Relaxed structures: InAs/InP on InAs0.5P0.5(001)

Each layer is strained to the substrate's lattice, and an alloy is one quasirandom cell.

Bulk InAs, strained in its (001) plane (InAs), relaxed in r2SCAN+rVV10:
{"group": "I-4m2", "cell": {"a": 4.233, "c": 6.201}, "sites": [["As", "2d", 0, 0.5, 0.75], ["In", "2a", 0, 0, 0]]}

Bulk InP, strained in its (001) plane (InP), relaxed in r2SCAN+rVV10:
{"group": "I-4m2", "cell": {"a": 4.233, "c": 5.768}, "sites": [["In", "2a", 0, 0, 0], ["P", "2d", 0, 0.5, 0.75]]}

A superlattice of the two layers (6 As, 12 In and 6 P atoms), relaxed in r2SCAN:
24
Lattice="4.2327 0 0 0 4.2327 0 0 0 35.9058" pbc="T T T"
In 0 0 0.759
As 2.116 0 2.308
In 2.116 2.116 3.858
As 0 2.116 5.41
In 0 0 6.961
As 2.116 0 8.511
In 2.116 2.116 10.061
As 0 2.116 11.61
In 0 0 13.158
As 2.116 0 14.705
In 2.116 2.116 16.251
As 0 2.116 17.797
In 0 0 19.341
P 2.116 0 20.784
In 2.116 2.116 22.226
P 0 2.116 23.666
In 0 0 25.107
P 2.116 0 26.548
In 2.116 2.116 27.99
P 0 2.116 29.433
In 0 0 30.877
P 2.116 0 32.322
In 2.116 2.116 33.768
P 0 2.116 35.213
